Relaxed crystal structures

Zr5Mn (Cmmm), relaxed in r2SCAN:
{"group": "Cmmm", "cell": {"a": 4.963, "b": 15.427, "c": 3.3}, "sites": [["Zr", "2a", 0, 0, 0], ["Zr", "4i", 0, 0.3696, 0], ["Zr", "4j", 0, 0.1839, 0.5], ["Mn", "2c", 0.5, 0, 0.5]]}

Zr8Ru3Zn (P4/mmm), relaxed in r2SCAN:
{"group": "P4/mmm", "cell": {"a": 3.284, "c": 21.597}, "sites": [["Zr", "2g", 0, 0, 0.1707], ["Zr", "2g", 0, 0, 0.3202], ["Zr", "2h", 0.5, 0.5, 0.0745], ["Zr", "2h", 0.5, 0.5, 0.4176], ["Ru", "1a", 0, 0, 0], ["Ru", "2h", 0.5, 0.5, 0.2455], ["Zn", "1b", 0, 0, 0.5]]}

Zr8Ru3Zn (P422), relaxed in r2SCAN:
{"group": "P422", "cell": {"a": 6.447, "c": 5.836}, "sites": [["Zr", "8p", 0.1785, 0.6704, 0.2512], ["Zn", "1a", 0, 0, 0], ["Ru", "1b", 0, 0, 0.5], ["Ru", "1c", 0.5, 0.5, 0], ["Ru", "1d", 0.5, 0.5, 0.5]]}

Zr4IrGa (P4/mcc), relaxed in r2SCAN:
{"group": "P4/mcc", "cell": {"a": 6.621, "c": 5.612}, "sites": [["Zr", "8m", 0.1573, 0.3306, 0], ["Ir", "2a", 0, 0, 0.25], ["Ga", "2c", 0.5, 0.5, 0.25]]}

Zr4IrGa (I422), relaxed in r2SCAN:
{"group": "I422", "cell": {"a": 6.669, "c": 5.409}, "sites": [["Zr", "8j", 0.1602, 0.6602, 0.25], ["Ir", "2a", 0, 0, 0], ["Ga", "2b", 0, 0, 0.5]]}

Zr4IrGa (P4/mcc), relaxed in PBEsol:
{"group": "P4/mcc", "cell": {"a": 6.557, "c": 5.522}, "sites": [["Zr", "8m", 0.1562, 0.3332, 0], ["Ir", "2a", 0, 0, 0.25], ["Ga", "2c", 0.5, 0.5, 0.25]]}
